Relaxed structures from a DFT study of these cases:
- an O vacancy with added F near the interface of amorphous HfO2 on amorphous In3GaZn2O8
- an O vacancy near the interface of amorphous HfO2 on amorphous In3GaZn2O8

They can include metastable forms and reference structures, such as a clean host or a free molecule. Learned potentials proposed many of the starting structures, and made any amorphous part.

A periodic cell (Ga10Hf40In30O159Zn20), relaxed in HSE06:
259
Lattice="11 0 0 0 11 0 0 0 26.6804" pbc="T T T"
O 4.337 5.791 0.321
In 1.718 9.252 0.266
O 5.052 0.033 0.526
O 3.478 8.296 0.713
Ga 0.828 4.085 0.755
O 10.504 5.401 0.91
In 9.637 1.831 0.959
Zn 5.072 1.891 1.111
O 0.41 7.789 1.112
O 7.033 5.316 1.425
Zn 6.902 7.403 1.422
O 7.428 9.682 1.469
O 8.856 7.364 1.558
In 9.608 9.405 1.794
In 1.9 0.949 1.939
O 0.602 2.596 1.911
O 0.696 10.22 1.894
O 1.939 5.074 1.964
In 4.849 9.528 1.959
In 3.661 6.534 2.105
Zn 7.217 0.415 2.32
O 3.562 2.158 2.434
Zn 5.947 4.138 2.449
In 8.899 5.278 2.35
Ga 0.734 6.469 2.401
O 9.235 0.417 2.483
O 6.451 2.291 2.515
O 9.175 3.215 2.766
O 5.378 7.635 2.754
O 3.108 10.415 2.919
Zn 3.026 3.826 3.268
O 2.118 7.372 3.258
O 4.607 5.044 3.436
O 5.761 10.71 3.55
O 10.49 5.986 3.651
In 1.521 9.261 3.693
Zn 4.204 0.85 3.851
O 10.246 9.102 3.881
Zn 7.774 2.446 3.976
In 0.005 3.346 4.003
O 7.892 5.625 4.238
O 0.657 1.276 4.307
In 9.931 0.119 4.527
In 5.756 6.583 4.662
In 9.222 7.392 4.67
O 1.849 3.994 4.751
O 7.997 0.678 4.942
O 7.265 8.1 4.858
In 6.616 9.936 5.323
O 3.457 1.308 5.511
O 9.799 3.667 5.634
O 7.064 3.092 5.688
O 3.816 6.898 5.665
O 1.829 9.294 5.739
Ga 8.088 4.652 5.852
In 2.595 5.251 6.222
In 1.517 1.096 6.258
O 6.314 5.514 6.348
O 4.723 9.697 6.316
O 10.636 0.008 6.528
Ga 3.333 8.459 6.508
O 9.89 7.899 6.552
Ga 4.244 0.391 6.916
Zn 5.505 3.586 6.874
In 7.614 1.416 6.959
Zn 0.304 9.146 6.976
O 7.426 10.35 7.201
O 5.555 1.56 7.397
O 3.832 4.25 7.492
O 8.813 5.284 7.453
O 1.012 5.485 7.484
In 10.569 3.944 7.664
O 2.724 0.261 7.914
O 0.845 2.224 7.923
Ga 9.151 7.014 7.942
O 9.077 2.291 8.068
Zn 6.358 6.038 8.17
O 2.804 8.086 8.236
In 10.299 0.556 8.568
O 7.538 7.526 8.738
O 6.331 4.069 8.805
O 0.471 9.741 8.861
Zn 1.471 6.695 8.978
In 7.032 9.627 9.081
O 10.408 6.99 9.291
Zn 5.42 1.298 9.411
Zn 2.128 1.903 9.368
In 4.301 4.442 9.54
In 2.606 9.754 9.526
O 5.018 10.364 9.565
O 7.289 1.241 9.715
In 8.014 3.34 9.748
O 9.033 10.015 9.73
O 10.024 4.213 9.792
O 5.266 6.395 9.832
O 3.987 2.432 9.895
O 2.656 5.629 10.247
Ga 10.504 8.774 10.256
O 10.425 1.171 10.521
O 2.323 0.417 10.745
O 1.323 8.012 10.705
Ga 9.792 5.875 10.783
In 7.003 7.019 10.985
In 3.78 7.143 11.143
In 8.518 0.556 11.235
O 1.639 2.936 11.188
O 8.001 5.234 11.188
O 6.642 9.035 11.151
O 9.162 7.632 11.323
O 3.571 9.111 11.533
Ga 5.16 10.093 11.52
In 10.6 3.003 11.575
O 8.506 2.675 11.768
Zn 0.764 0.369 11.856
In 3.574 1.892 11.932
O 4.032 4.041 12.106
In 2.023 4.757 12.101
O 10.806 9.668 12.079
O 5.435 0.84 12.224
O 10.869 5.206 12.171
O 5.418 6.694 12.556
In 1.342 8.321 12.777
Zn 8.013 4.155 12.923
O 8.076 10.668 13.018
In 9.137 8.767 13.075
O 10.822 1.504 13.164
O 2.599 6.576 13.166
Ga 4.963 5.047 13.281
O 2.599 0.997 13.555
O 5.221 9.805 13.668
O 6.34 3.973 13.818
O 10.717 7.477 13.854
O 1.237 3.925 13.963
Zn 5.877 7.997 13.984
O 7.743 7.736 14.107
Hf 6.403 0.325 14.175
O 9.179 4.59 14.417
Hf 10.969 5.566 14.361
Zn 3.411 10.398 14.36
O 2.252 8.779 14.641
Zn 9.792 0.723 14.701
Hf 1.192 2.025 14.684
O 4.327 5.307 15.016
Hf 3.125 7.009 15.338
O 8.09 0.408 15.403
O 0.493 10.953 15.402
Zn 8.313 6.744 15.587
O 10.441 2.441 15.666
O 4.891 7.982 15.68
Hf 5.832 3.941 15.804
O 1.484 5.914 15.813
O 5.835 10.852 16.149
O 2.458 2.349 16.247
O 10.009 5.953 16.244
O 3.113 10.701 16.317
O 7.469 2.81 16.364
Hf 9.26 3.865 16.429
O 6.939 5.483 16.384
Hf 1.361 9.744 16.689
Hf 4.306 1.188 16.914
O 7.634 7.956 17.072
Hf 5.801 8.963 17.194
Hf 7.773 0.937 17.309
O 4.663 3.354 17.307
O 2.466 7.836 17.257
O 10.781 8.301 17.384
O 0.128 4.131 17.596
Hf 0.643 6.429 17.633
O 9.464 10.713 17.683
Hf 2.003 3.329 17.907
O 9.233 2.111 18.236
O 8.624 4.683 18.2
Hf 9.037 8.837 18.348
O 5.941 1.283 18.354
Hf 7.085 6.056 18.354
O 5.314 7.437 18.431
O 4.494 9.932 18.516
O 7.207 10.05 18.501
O 1.28 10.696 18.485
O 3.355 1.943 18.722
O 2.174 5.199 18.704
O 0.885 2.161 19.125
Hf 10.478 0.596 19.234
O 5.946 4.835 19.276
Hf 10.039 3.708 19.431
Hf 3.624 8.179 19.41
Hf 5.237 3.018 19.454
O 10.686 5.907 19.5
O 8.346 7.22 19.507
O 1.516 7.753 19.762
O 10.015 9.514 20.003
Hf 5.893 10.723 20.032
Hf 2.486 0.709 20.11
O 6.819 2.487 20.526
Hf 1.53 5.808 20.63
O 3.634 6.58 20.65
O 4.512 1.052 20.739
O 9.821 1.976 20.702
O 8.696 4.536 20.715
O 2.714 9.748 20.751
O 5.059 9.051 20.902
O 0.628 0.22 21.011
O 0.471 4.026 21.035
Hf 9.307 6.365 21.14
O 4.301 3.713 21.157
Hf 0.705 9.103 21.196
O 7.325 10.65 21.375
O 2.294 1.957 21.73
O 0.111 7.006 21.88
Hf 7.496 3.521 22.014
Hf 0.305 2.179 22.086
O 8.054 7.626 22.106
Hf 4.389 5.515 22.235
O 6.408 5.236 22.388
O 2.258 5.66 22.528
Hf 3.901 9.165 22.607
Hf 4.156 2.173 22.66
Hf 8.216 9.542 22.665
O 1.965 8.587 22.825
O 10.23 9.419 22.799
O 4.205 0.06 23.127
O 8.855 5.364 23.069
O 6.198 2.384 23.263
O 8.908 2.632 23.28
O 4.794 7.396 23.27
O 4.037 4.071 23.64
O 0.594 0.703 23.722
O 0.429 3.276 23.822
Hf 7.271 6.603 23.804
Hf 1.353 6.888 23.822
O 8.623 10.929 24.243
O 7.286 8.663 24.263
O 3.214 1.849 24.568
Hf 9.72 4.235 24.559
Hf 7.544 1.715 24.673
Hf 10.517 10.268 24.692
O 3.755 9.225 24.848
O 6.142 0.212 24.939
O 10.939 5.932 24.904
O 5.763 5.825 25.001
O 2.814 6.327 25.038
O 0.595 8.527 25.24
Hf 4.133 0.141 25.27
Hf 1.17 1.92 25.262
O 8.032 3.526 25.476
O 8.428 6.257 25.473
Hf 3.847 4.353 25.607
Hf 4.495 7.412 25.591
Hf 7.3 9.913 26.078
O 10.854 0.587 26.195
O 10.59 3.134 26.208
O 9.302 9.167 26.213
O 2.158 3.533 26.278
Zn 6.754 4.698 26.306
O 5.262 3.204 26.409
Hf 10.032 7.128 26.363
O 2.382 0.309 26.506
O 7.961 0.979 26.621
O 6.052 8.318 26.553

A periodic cell (Ga10Hf40In30O159Zn20, charge +1, net moment 1 μB), relaxed in HSE06:
259
Lattice="11 0 0 0 11 0 0 0 26.6804" pbc="T T T"
O 4.309 5.804 0.315
In 1.704 9.287 0.303
O 5.051 0.027 0.52
O 3.476 8.319 0.708
Ga 0.813 4.106 0.753
O 10.467 5.402 0.875
In 9.628 1.845 0.98
Zn 5.064 1.899 1.108
O 0.406 7.792 1.111
O 7.003 5.332 1.425
Zn 6.894 7.434 1.425
O 7.409 9.69 1.467
O 8.85 7.382 1.56
In 9.614 9.411 1.822
O 0.567 2.619 1.892
O 0.698 10.223 1.928
In 1.855 0.973 2.038
O 1.921 5.087 1.971
In 4.827 9.553 2
In 3.663 6.538 2.117
In 8.879 5.295 2.339
Zn 7.218 0.399 2.379
O 3.546 2.181 2.423
Ga 0.737 6.495 2.417
O 9.228 0.419 2.494
O 6.421 2.281 2.531
Zn 5.953 4.142 2.484
O 9.146 3.231 2.765
O 5.372 7.651 2.753
O 3.104 10.434 2.972
Zn 3.014 3.837 3.296
O 2.129 7.383 3.273
O 4.595 5.058 3.451
O 10.495 5.958 3.649
O 5.766 10.708 3.59
Zn 4.245 0.905 3.832
In 1.55 9.261 3.788
O 10.271 9.103 3.912
Zn 7.771 2.44 3.98
In 10.97 3.426 4.002
O 7.887 5.642 4.234
O 0.66 1.334 4.284
In 9.958 0.134 4.547
In 5.756 6.595 4.673
In 9.229 7.398 4.694
O 1.841 3.972 4.798
O 7.262 8.099 4.903
O 8.014 0.675 4.965
In 6.635 9.94 5.375
O 3.473 1.386 5.479
O 7.061 3.093 5.684
O 9.783 3.697 5.666
Ga 8.074 4.667 5.848
O 3.849 6.894 5.762
O 1.869 9.184 5.851
In 1.519 1.303 6.242
In 2.596 5.253 6.246
O 6.302 5.492 6.347
O 4.733 9.731 6.381
O 10.703 0.078 6.557
O 9.879 7.96 6.576
Ga 3.399 8.445 6.62
Zn 5.492 3.593 6.848
Ga 4.243 0.454 6.865
In 7.625 1.441 6.963
Zn 0.296 9.202 6.993
O 7.438 10.38 7.26
O 5.563 1.579 7.422
O 3.813 4.207 7.507
O 8.778 5.346 7.458
O 0.989 5.53 7.482
In 10.521 3.997 7.69
O 2.724 0.405 7.878
O 0.833 2.32 7.961
Ga 9.117 7.082 7.952
O 9.061 2.307 8.121
Zn 6.456 6.027 8.158
O 2.987 8.126 8.454
In 10.319 0.59 8.596
O 6.364 4.065 8.815
O 7.524 7.577 8.771
O 0.521 9.752 8.914
Zn 1.333 6.615 9.034
In 7.041 9.678 9.14
O 10.353 7.026 9.319
Zn 5.404 1.304 9.413
Zn 2.111 2.064 9.408
In 2.636 9.994 9.449
In 4.361 4.438 9.527
O 4.926 10.39 9.659
O 7.261 1.214 9.783
In 8.018 3.337 9.796
O 10.012 4.254 9.828
O 5.314 6.389 9.786
O 9.067 10.038 9.782
O 4.003 2.46 9.944
O 2.697 5.602 10.204
Ga 10.512 8.779 10.288
In 3.682 7.412 10.492
O 10.435 1.213 10.555
O 2.309 0.505 10.787
Ga 9.771 5.906 10.838
O 1.298 7.851 10.753
In 6.954 7.033 11.055
O 1.656 2.995 11.205
O 7.987 5.259 11.24
O 6.588 9.058 11.164
In 8.533 0.587 11.278
O 9.134 7.656 11.376
In 10.626 3.05 11.628
O 3.505 9.086 11.635
Ga 5.108 10.098 11.608
O 8.528 2.699 11.813
Zn 0.741 0.368 11.868
In 3.562 1.927 11.968
In 2.095 4.82 12.084
O 10.859 9.643 12.093
O 4.053 4.026 12.225
O 10.913 5.233 12.182
O 5.408 0.874 12.321
O 5.398 6.697 12.597
In 1.365 8.244 12.797
Zn 8.086 4.21 12.963
O 8.033 10.706 13.045
In 9.155 8.819 13.102
O 10.85 1.509 13.205
Ga 5.017 5.069 13.335
O 2.261 6.407 13.505
O 2.663 0.964 13.617
O 5.204 9.819 13.687
O 1.285 3.857 13.943
O 6.44 4.052 13.908
O 10.678 7.498 13.935
Zn 5.848 7.991 13.974
Hf 6.369 0.384 14.208
O 7.732 7.919 14.204
Zn 3.352 10.26 14.289
O 9.337 4.586 14.398
Hf 0.134 5.582 14.372
Zn 9.802 0.792 14.75
Hf 1.251 2.017 14.693
O 2.208 8.7 14.719
O 4.378 5.229 15.127
O 8.081 0.46 15.406
O 5.228 1.96 15.355
Hf 3.098 6.891 15.422
O 0.472 10.939 15.421
Zn 8.491 6.808 15.482
O 4.867 7.902 15.684
O 10.538 2.469 15.758
Hf 5.921 3.91 15.851
O 1.552 5.705 16.01
O 7.222 5.435 16.2
O 5.849 10.676 16.161
O 2.592 2.408 16.254
O 10.083 5.969 16.272
O 3.086 10.61 16.258
O 7.573 2.796 16.377
Hf 9.282 3.923 16.413
Hf 1.298 9.675 16.655
Hf 4.28 0.999 16.872
O 7.597 7.819 17.099
Hf 5.787 8.867 17.175
Hf 7.796 0.921 17.323
O 2.448 7.779 17.315
O 10.754 8.286 17.405
O 0.013 4.122 17.709
Hf 0.627 6.424 17.71
O 9.436 10.646 17.697
Hf 1.856 3.326 17.872
O 5.616 4.322 18.024
Hf 7.035 5.976 18.145
O 8.53 4.624 18.249
O 5.942 1.294 18.295
O 9.231 2.029 18.313
O 5.292 7.315 18.444
Hf 8.987 8.77 18.383
O 1.298 10.655 18.45
O 4.464 9.896 18.467
O 7.181 9.969 18.51
O 3.464 2.065 18.586
O 2.155 5.112 18.757
O 0.942 2.063 19.109
Hf 10.476 0.533 19.241
Hf 3.576 8.129 19.399
Hf 5.256 2.936 19.515
Hf 9.946 3.659 19.496
O 10.65 5.919 19.533
O 8.237 7.118 19.469
O 1.502 7.714 19.771
Hf 2.502 0.715 20.026
O 9.991 9.454 20.018
Hf 5.878 10.619 20.014
O 6.905 2.754 20.468
O 4.57 1.088 20.646
O 9.857 1.914 20.729
Hf 1.494 5.762 20.665
O 3.62 6.549 20.655
O 2.729 9.75 20.707
O 8.697 4.561 20.766
O 5.055 9.011 20.889
O 0.676 0.188 20.981
O 0.462 3.977 21.01
O 4.384 3.791 21.122
Hf 9.262 6.406 21.133
Hf 0.712 9.088 21.207
O 7.319 10.694 21.331
O 2.338 1.957 21.65
O 0.085 7.004 21.896
Hf 0.348 2.144 22.095
Hf 7.489 3.641 22.128
O 8.051 7.682 22.104
O 6.372 5.342 22.339
Hf 4.347 5.577 22.312
O 2.217 5.656 22.546
Hf 3.893 9.193 22.611
Hf 8.225 9.602 22.65
Hf 4.159 2.187 22.668
O 1.968 8.592 22.808
O 10.238 9.446 22.789
O 4.221 0.091 23.087
O 8.772 5.364 23.09
O 6.194 2.409 23.226
O 8.905 2.659 23.294
O 4.793 7.441 23.269
O 4.016 4.062 23.628
O 0.62 0.701 23.722
O 0.44 3.269 23.803
Hf 7.232 6.684 23.822
Hf 1.317 6.913 23.842
O 7.274 8.739 24.23
O 8.634 10.976 24.219
O 3.212 1.855 24.543
Hf 9.735 4.222 24.559
Hf 7.539 1.733 24.69
Hf 10.511 10.277 24.705
O 3.75 9.253 24.826
O 6.133 0.247 24.933
O 10.898 5.946 24.887
O 5.718 5.829 24.971
O 2.808 6.342 25.005
O 0.593 8.537 25.24
Hf 4.124 0.158 25.284
Hf 1.173 1.915 25.287
O 8.008 3.571 25.451
O 8.375 6.353 25.476
Hf 3.84 4.362 25.611
Hf 4.466 7.44 25.618
Hf 7.287 9.939 26.09
O 10.851 0.585 26.196
O 10.575 3.127 26.184
O 9.288 9.194 26.206
O 2.139 3.558 26.263
Zn 6.736 4.732 26.304
O 5.252 3.2 26.382
Hf 10.005 7.147 26.371
O 2.38 0.339 26.506
O 6.071 8.305 26.504
O 7.965 1.003 26.606

A periodic cell (Ga10Hf40In30O159Zn20, net moment 2 μB), relaxed in HSE06:
259
Lattice="11 0 0 0 11 0 0 0 26.6804" pbc="T T T"
O 4.322 5.789 0.31
In 1.718 9.259 0.275
O 5.063 0.025 0.509
O 3.484 8.298 0.7
Ga 0.811 4.094 0.753
O 10.469 5.388 0.871
In 9.625 1.836 0.964
Zn 5.068 1.888 1.11
O 0.427 7.763 1.093
O 7.022 5.318 1.415
Zn 6.898 7.405 1.42
O 8.854 7.368 1.535
O 7.415 9.687 1.462
In 9.6 9.403 1.797
O 0.583 2.598 1.889
O 0.687 10.207 1.886
In 1.873 0.952 1.969
O 1.927 5.078 1.958
In 4.842 9.533 1.966
In 3.664 6.531 2.105
In 8.892 5.277 2.338
Zn 7.213 0.404 2.356
O 3.554 2.157 2.424
Ga 0.742 6.478 2.414
O 9.228 0.413 2.475
O 6.442 2.283 2.509
Zn 5.956 4.136 2.464
O 5.379 7.636 2.743
O 9.162 3.214 2.755
O 3.103 10.416 2.915
Zn 3.021 3.824 3.266
O 2.128 7.378 3.262
O 4.601 5.043 3.432
O 10.488 5.969 3.639
O 5.752 10.702 3.56
In 1.522 9.264 3.713
Zn 4.205 0.861 3.841
O 10.247 9.087 3.879
Zn 7.774 2.444 3.969
In 10.992 3.355 3.998
O 7.886 5.614 4.231
O 0.664 1.274 4.281
In 9.934 0.112 4.518
In 5.753 6.575 4.662
In 9.221 7.385 4.675
O 1.844 3.981 4.752
O 7.993 0.668 4.932
O 7.26 8.084 4.874
In 6.617 9.923 5.332
O 3.456 1.307 5.507
O 9.79 3.661 5.644
O 7.057 3.085 5.68
O 3.82 6.883 5.676
O 1.845 9.28 5.763
Ga 8.084 4.646 5.85
In 1.513 1.115 6.243
In 2.587 5.242 6.215
O 6.311 5.497 6.349
O 4.731 9.685 6.346
O 10.647 0.006 6.523
Ga 3.345 8.44 6.523
O 9.896 7.888 6.563
Ga 4.239 0.385 6.903
In 7.619 1.413 6.935
Zn 5.496 3.577 6.85
Zn 0.304 9.143 6.968
O 7.439 10.347 7.213
O 5.557 1.55 7.395
O 3.82 4.22 7.483
O 8.802 5.269 7.469
O 1.011 5.47 7.496
In 10.561 3.933 7.666
O 2.731 0.277 7.931
O 0.835 2.214 7.931
Ga 9.16 6.997 7.947
O 9.062 2.276 8.086
Zn 6.373 6.02 8.165
O 2.834 8.067 8.264
In 10.298 0.546 8.553
O 6.327 4.058 8.815
O 7.546 7.507 8.755
O 0.475 9.73 8.867
Zn 1.482 6.68 8.973
In 7.03 9.606 9.075
Zn 2.143 1.88 9.347
O 10.413 6.971 9.306
Zn 5.413 1.285 9.382
In 4.3 4.431 9.513
In 2.614 9.749 9.516
O 5.004 10.352 9.587
O 9.032 9.991 9.741
O 7.268 1.232 9.751
In 8.004 3.318 9.761
O 10.015 4.191 9.811
O 5.268 6.385 9.833
O 3.988 2.421 9.899
Ga 10.508 8.751 10.244
O 2.667 5.607 10.256
O 10.423 1.153 10.518
O 1.346 7.997 10.703
O 2.332 0.393 10.769
Ga 9.789 5.847 10.794
In 7.007 6.995 10.974
In 3.785 7.139 11.127
In 8.523 0.528 11.221
O 1.64 2.91 11.196
O 7.994 5.202 11.222
O 6.64 9.015 11.155
O 9.155 7.599 11.329
Ga 5.162 10.076 11.512
In 10.602 2.98 11.578
O 3.579 9.095 11.593
Zn 0.74 0.336 11.819
O 8.514 2.638 11.802
In 3.567 1.872 11.914
O 4.027 4.001 12.139
In 2.03 4.737 12.097
O 10.805 9.636 12.074
O 10.876 5.183 12.184
O 5.444 0.819 12.261
O 5.428 6.66 12.565
In 1.356 8.298 12.766
Zn 8.003 4.12 12.944
O 8.081 10.63 13.006
In 9.154 8.73 13.07
O 10.871 1.469 13.171
O 2.598 6.548 13.182
Ga 4.961 5.018 13.286
O 2.72 1.027 13.627
O 5.264 9.776 13.704
O 6.317 3.906 13.852
O 10.732 7.453 13.858
O 1.262 3.905 13.974
Zn 5.881 7.948 13.993
Hf 6.459 0.288 14.115
O 7.753 7.756 14.139
Zn 3.43 10.35 14.35
O 9.184 4.569 14.423
Hf 10.985 5.541 14.359
O 2.256 8.765 14.626
Zn 9.828 0.72 14.724
Hf 1.233 2.004 14.682
O 4.343 5.316 15.028
Hf 3.117 7.007 15.335
O 8.114 0.4 15.39
O 0.518 10.945 15.399
Zn 8.367 6.786 15.609
O 10.476 2.437 15.673
O 4.886 7.987 15.689
Hf 5.864 4.026 15.84
O 1.495 5.892 15.824
O 5.845 10.942 16.145
O 10.023 5.947 16.239
O 2.464 2.309 16.286
O 7.46 2.808 16.326
O 3.123 10.664 16.299
Hf 9.274 3.848 16.426
O 6.939 5.558 16.376
Hf 1.361 9.743 16.706
Hf 4.274 1.134 17.013
O 7.632 7.982 17.077
O 4.71 3.251 17.242
O 2.448 7.842 17.247
Hf 5.795 8.996 17.184
Hf 7.767 0.941 17.298
O 10.77 8.309 17.38
O 0.11 4.135 17.603
Hf 0.643 6.44 17.633
O 9.464 10.736 17.681
Hf 1.962 3.329 17.913
O 9.22 2.135 18.219
O 8.605 4.705 18.173
O 5.961 1.293 18.395
Hf 7.099 6.097 18.357
O 5.318 7.511 18.442
Hf 9.036 8.862 18.355
O 4.479 10.022 18.481
O 7.203 10.068 18.491
O 1.282 10.719 18.484
O 2.171 5.192 18.702
O 3.35 1.966 18.751
O 0.876 2.172 19.14
Hf 10.47 0.615 19.243
O 5.886 4.864 19.163
Hf 10.011 3.73 19.438
Hf 3.619 8.219 19.432
Hf 5.244 3.042 19.464
O 10.68 5.925 19.487
O 8.351 7.249 19.514
O 1.515 7.772 19.757
O 10.013 9.543 20
Hf 5.897 10.755 20.041
Hf 2.477 0.737 20.147
O 6.821 2.557 20.53
Hf 1.525 5.824 20.626
O 3.634 6.606 20.635
O 9.803 1.998 20.694
O 8.652 4.575 20.678
O 4.513 1.074 20.754
O 2.706 9.773 20.752
O 5.044 9.083 20.882
O 0.616 0.24 21.018
O 0.436 4.053 21.035
O 4.296 3.743 21.146
Hf 9.307 6.38 21.152
Hf 0.699 9.12 21.205
O 7.335 10.674 21.367
O 2.279 1.99 21.744
O 0.113 7.026 21.869
Hf 7.509 3.561 22.043
Hf 0.278 2.201 22.108
O 8.059 7.639 22.104
Hf 4.38 5.542 22.24
O 6.399 5.263 22.375
O 2.252 5.68 22.514
Hf 3.899 9.184 22.621
Hf 4.156 2.199 22.669
Hf 8.22 9.559 22.664
O 1.967 8.605 22.82
O 10.233 9.427 22.793
O 8.84 5.352 23.045
O 4.189 0.083 23.124
O 6.202 2.406 23.25
O 8.934 2.639 23.271
O 4.799 7.415 23.252
O 4.034 4.091 23.631
O 0.582 0.723 23.72
O 0.439 3.3 23.822
Hf 7.262 6.622 23.807
Hf 1.351 6.906 23.827
O 7.28 8.681 24.248
O 8.629 10.942 24.225
O 3.219 1.877 24.571
Hf 9.721 4.25 24.57
Hf 7.547 1.718 24.667
Hf 10.515 10.275 24.701
O 3.767 9.236 24.836
O 6.14 0.225 24.918
O 10.935 5.946 24.886
O 5.758 5.835 24.992
O 2.816 6.337 25.017
O 0.598 8.537 25.233
Hf 4.129 0.156 25.274
Hf 1.167 1.925 25.27
O 8.011 3.544 25.444
O 8.435 6.26 25.443
Hf 3.835 4.351 25.605
Hf 4.492 7.419 25.6
Hf 7.288 9.926 26.081
O 10.853 0.584 26.194
O 10.573 3.123 26.187
O 9.293 9.174 26.198
O 2.137 3.552 26.268
Zn 6.732 4.691 26.305
O 5.25 3.197 26.394
Hf 10.028 7.136 26.361
O 2.38 0.32 26.495
O 6.065 8.307 26.53
O 7.961 0.988 26.597
